Relaxed structures: R-3m MoB2(10-14) on Fm-3m CaS(100)

4 cells of MoB2(10-14) on 6 of CaS(100), with [20-2-1] along [011]; the film is strained by +3.2% and +0.2% in the plane and −0.6% along its normal. The learned potential PET-MAD placed the film on the substrate, for up to three pairs of terminations. DFT then relaxed up to 6 Å on each side of the interface, with the rest of the substrate held and the rest of the film rigid, and the same atoms of each slab alone.

The interface (80 B, 42 Ca, 40 Mo and 42 S atoms), relaxed in r2SCAN+rVV10:
204
Lattice="8.0386 0 0 0 12.0579 0 0 0 43.2" pbc="T T F"
S 2.013 2.008 6.837
S 6.032 2.008 6.837
S 2.013 6.027 6.837
S 6.032 6.027 6.837
S 2.013 10.046 6.837
S 6.032 10.046 6.837
Ca 0.003 4.017 6.919
Ca 4.023 4.017 6.919
Ca 0.003 8.036 6.919
Ca 4.023 8.036 6.919
Ca 0.003 12.055 6.919
Ca 4.023 12.055 6.919
S 0 -0.001 9.712
S 4.02 -0.001 9.712
Ca 2.012 2.009 9.677
Ca 6.031 2.009 9.677
S 0 4.019 9.712
S 4.02 4.019 9.712
Ca 2.012 6.028 9.677
Ca 6.031 6.028 9.677
S 0 8.038 9.712
S 4.02 8.038 9.712
Ca 2.012 10.047 9.677
Ca 6.031 10.047 9.677
Ca 0 0 12.535
Ca 4.019 0 12.535
S 2.01 2.01 12.535
S 6.029 2.01 12.535
Ca 0 4.019 12.535
Ca 4.019 4.019 12.535
S 2.01 6.029 12.535
S 6.029 6.029 12.535
Ca 0 8.039 12.535
Ca 4.019 8.039 12.535
S 2.01 10.048 12.535
S 6.029 10.048 12.535
S 0 0 15.377
S 4.019 0 15.377
Ca 2.01 2.01 15.377
Ca 6.029 2.01 15.377
S 0 4.019 15.377
S 4.019 4.019 15.377
Ca 2.01 6.029 15.377
Ca 6.029 6.029 15.377
S 0 8.039 15.377
S 4.019 8.039 15.377
Ca 2.01 10.048 15.377
Ca 6.029 10.048 15.377
Ca 0 0 18.219
Ca 4.019 0 18.219
S 2.01 2.01 18.219
S 6.029 2.01 18.219
Ca 0 4.019 18.219
Ca 4.019 4.019 18.219
S 2.01 6.029 18.219
S 6.029 6.029 18.219
Ca 0 8.039 18.219
Ca 4.019 8.039 18.219
S 2.01 10.048 18.219
S 6.029 10.048 18.219
Ca 2 6.026 21.03
Ca 6.022 6.042 21.031
S 4.007 8.039 20.995
S 8.034 8.039 20.996
Ca 6.022 10.036 21.031
Ca 2 10.052 21.03
S 4.019 0.03 21.089
S 8.022 0.024 21.076
Ca 1.996 2.01 21.097
Ca 6.025 2.01 21.066
S 4.019 3.99 21.089
S 8.022 3.996 21.076
S 1.983 6.03 23.788
S 6.028 6.117 23.782
Ca 0.05 8.039 23.81
Ca 3.937 8.039 23.795
S 1.983 10.049 23.788
S 6.029 9.961 23.782
Ca 0.049 4.102 23.909
Ca 3.929 4.076 23.932
Ca 0.049 11.977 23.909
Ca 3.929 12.003 23.932
S 6.084 2.01 24.098
S 1.948 2.01 24.154
Mo 6.01 6.489 26.346
Mo 6.01 9.59 26.347
B 4.263 5.021 26.415
B 4.263 8.04 26.393
B 4.263 11.059 26.415
Mo 6.01 0.572 26.484
B 4.25 2.011 26.477
Mo 6.01 3.449 26.484
B 7.775 8.04 26.506
B 7.735 5.021 26.565
B 7.734 11.059 26.567
B 7.725 2.011 26.685
B 3.731 0.492 26.949
B 3.731 3.53 26.949
B 3.737 6.536 26.932
B 3.737 9.543 26.932
B 0.156 0.488 27.194
Mo 1.991 2.011 27.208
B 0.156 3.534 27.194
B 0.111 6.537 27.207
B 0.112 9.542 27.206
Mo 1.956 5.026 27.277
Mo 1.937 8.04 27.292
Mo 1.956 11.054 27.276
B 2.996 0.507 28.64
B 6.72 0.507 28.597
B 2.996 3.516 28.64
B 6.72 3.514 28.597
Mo 4.882 5.028 28.618
B 3.018 6.537 28.639
B 6.724 6.53 28.56
Mo 4.88 8.04 28.599
B 3.018 9.543 28.639
B 6.724 9.549 28.559
Mo 4.882 11.052 28.618
Mo 4.88 2.011 28.659
B 2.631 5.029 29.437
B 2.636 8.04 29.439
B 2.631 11.052 29.438
Mo 0.744 0.506 29.535
B 2.637 2.011 29.451
Mo 0.743 3.516 29.535
Mo 0.722 6.533 29.531
Mo 0.722 9.547 29.531
B 6.91 2.01 29.622
B 6.914 5.033 29.602
B 6.91 8.039 29.591
B 6.914 11.046 29.602
Mo 3.676 0.499 30.918
B 5.532 2.008 30.881
Mo 3.676 3.523 30.918
B 5.536 5.021 30.864
Mo 3.674 6.533 30.916
B 5.536 8.037 30.857
Mo 3.674 9.547 30.916
B 5.536 11.053 30.864
B 1.784 2.013 30.988
B 1.781 5.029 30.985
B 1.784 8.041 30.985
B 1.781 11.054 30.985
B 1.408 0.506 31.788
Mo 7.55 2.009 31.839
B 1.408 3.521 31.788
Mo 7.55 5.023 31.839
B 1.408 6.535 31.788
Mo 7.55 8.038 31.839
B 1.408 9.55 31.788
Mo 7.55 11.052 31.839
B 5.691 0.499 31.909
B 5.691 3.513 31.909
B 5.691 6.528 31.909
B 5.691 9.542 31.909
B 4.286 0.507 33.165
Mo 2.431 2.016 33.237
B 4.286 3.521 33.165
Mo 2.431 5.031 33.237
B 4.286 6.536 33.165
Mo 2.431 8.045 33.237
B 4.286 9.55 33.165
Mo 2.431 11.06 33.237
B 0.537 0.505 33.324
B 0.537 3.519 33.324
B 0.537 6.534 33.324
B 0.537 9.548 33.324
Mo 6.34 0.506 34.135
B 0.165 2.013 34.128
Mo 6.34 3.52 34.135
B 0.165 5.027 34.128
Mo 6.34 6.535 34.135
B 0.165 8.042 34.128
Mo 6.34 9.549 34.135
B 0.165 11.056 34.128
B 4.495 2.014 34.194
B 4.495 5.029 34.194
B 4.495 8.043 34.194
B 4.495 11.058 34.194
Mo 1.224 0.508 35.49
Mo 1.224 3.523 35.49
Mo 1.224 6.537 35.49
Mo 1.224 9.552 35.49
B 3.03 2.014 35.619
B 3.03 5.028 35.619
B 3.03 8.043 35.619
B 3.03 11.057 35.619
B 7.505 2.015 35.855
B 7.505 5.03 35.855
B 7.505 8.044 35.855
B 7.505 11.059 35.855
B 3.495 0.505 36.247
B 3.495 3.52 36.247
B 3.495 6.534 36.247
B 3.495 9.548 36.247
Mo 5.232 2.014 36.308
Mo 5.232 5.028 36.308
Mo 5.232 8.043 36.308
Mo 5.232 11.057 36.308
B 6.96 0.508 36.392
B 6.96 3.522 36.392
B 6.96 6.537 36.392
B 6.96 9.551 36.392

The strained slab of R-3m MoB2(10-14) alone (80 B and 40 Mo atoms), relaxed in r2SCAN+rVV10:
120
Lattice="8.0386 0 0 0 12.0579 0 0 0 23.04" pbc="T T F"
B 4.268 2.01 6.478
B 4.268 5.025 6.478
B 4.268 8.039 6.478
B 4.268 11.054 6.478
Mo 6.022 0.503 6.6
B 7.741 2.01 6.646
Mo 6.022 3.518 6.6
B 7.741 5.025 6.646
Mo 6.022 6.532 6.6
B 7.741 8.039 6.646
Mo 6.022 9.546 6.6
B 7.741 11.054 6.646
B 3.723 0.503 6.996
B 3.723 3.518 6.996
B 3.723 6.532 6.996
B 3.723 9.547 6.996
B 0.152 0.503 7.285
B 0.152 3.517 7.286
B 0.152 6.532 7.286
B 0.152 9.546 7.286
Mo 1.991 2.01 7.423
Mo 1.991 5.025 7.423
Mo 1.991 8.039 7.423
Mo 1.991 11.054 7.423
B 6.72 0.503 8.699
B 6.72 3.517 8.699
B 6.72 6.532 8.699
B 6.72 9.546 8.699
B 3.035 0.503 8.775
Mo 4.872 2.01 8.776
B 3.035 3.518 8.775
Mo 4.872 5.025 8.776
B 3.035 6.532 8.775
Mo 4.872 8.039 8.776
B 3.035 9.547 8.775
Mo 4.872 11.054 8.776
B 2.623 2.011 9.571
B 2.623 5.025 9.571
B 2.623 8.04 9.571
B 2.623 11.054 9.571
Mo 0.727 0.504 9.685
B 6.905 2.01 9.736
Mo 0.727 3.518 9.685
B 6.905 5.024 9.736
Mo 0.727 6.533 9.685
B 6.905 8.039 9.736
Mo 0.727 9.547 9.685
B 6.905 11.053 9.736
B 5.522 2.008 10.99
B 5.522 5.022 10.99
B 5.522 8.037 10.99
B 5.522 11.051 10.99
Mo 3.661 0.503 11.058
B 1.783 2.012 11.126
Mo 3.661 3.518 11.058
B 1.783 5.027 11.126
Mo 3.661 6.532 11.058
B 1.783 8.041 11.126
Mo 3.661 9.547 11.058
B 1.783 11.056 11.126
B 1.398 0.506 11.921
B 1.398 3.52 11.921
B 1.398 6.535 11.921
B 1.398 9.549 11.921
B 5.681 0.498 12.041
Mo 7.54 2.008 11.972
B 5.681 3.513 12.041
Mo 7.54 5.023 11.972
B 5.681 6.527 12.041
Mo 7.54 8.037 11.972
B 5.681 9.542 12.041
Mo 7.54 11.052 11.972
B 4.276 0.506 13.298
B 4.276 3.521 13.298
B 4.276 6.535 13.298
B 4.276 9.55 13.298
Mo 2.421 2.016 13.37
Mo 2.421 5.03 13.37
Mo 2.421 8.045 13.37
Mo 2.421 11.059 13.37
B 0.526 0.504 13.457
B 0.526 3.519 13.457
B 0.526 6.533 13.457
B 0.526 9.548 13.457
Mo 6.33 0.505 14.268
B 0.155 2.012 14.261
B 4.484 2.014 14.327
Mo 6.33 3.52 14.268
B 0.155 5.027 14.261
B 4.484 5.028 14.327
Mo 6.33 6.534 14.268
B 0.155 8.041 14.261
B 4.484 8.043 14.327
Mo 6.33 9.549 14.268
B 0.155 11.056 14.261
B 4.484 11.057 14.327
Mo 1.213 0.508 15.623
Mo 1.213 3.522 15.623
Mo 1.213 6.537 15.623
Mo 1.213 9.551 15.623
B 3.02 2.013 15.752
B 3.02 5.028 15.752
B 3.02 8.042 15.752
B 3.02 11.057 15.752
B 7.495 2.015 15.989
B 7.495 5.029 15.989
B 7.495 8.044 15.989
B 7.495 11.058 15.989
B 3.485 0.505 16.38
Mo 5.222 2.013 16.441
B 3.485 3.519 16.38
Mo 5.222 5.028 16.441
B 3.485 6.534 16.38
Mo 5.222 8.043 16.441
B 3.485 9.548 16.38
Mo 5.222 11.057 16.441
B 6.95 0.507 16.525
B 6.95 3.522 16.525
B 6.95 6.536 16.525
B 6.95 9.551 16.525
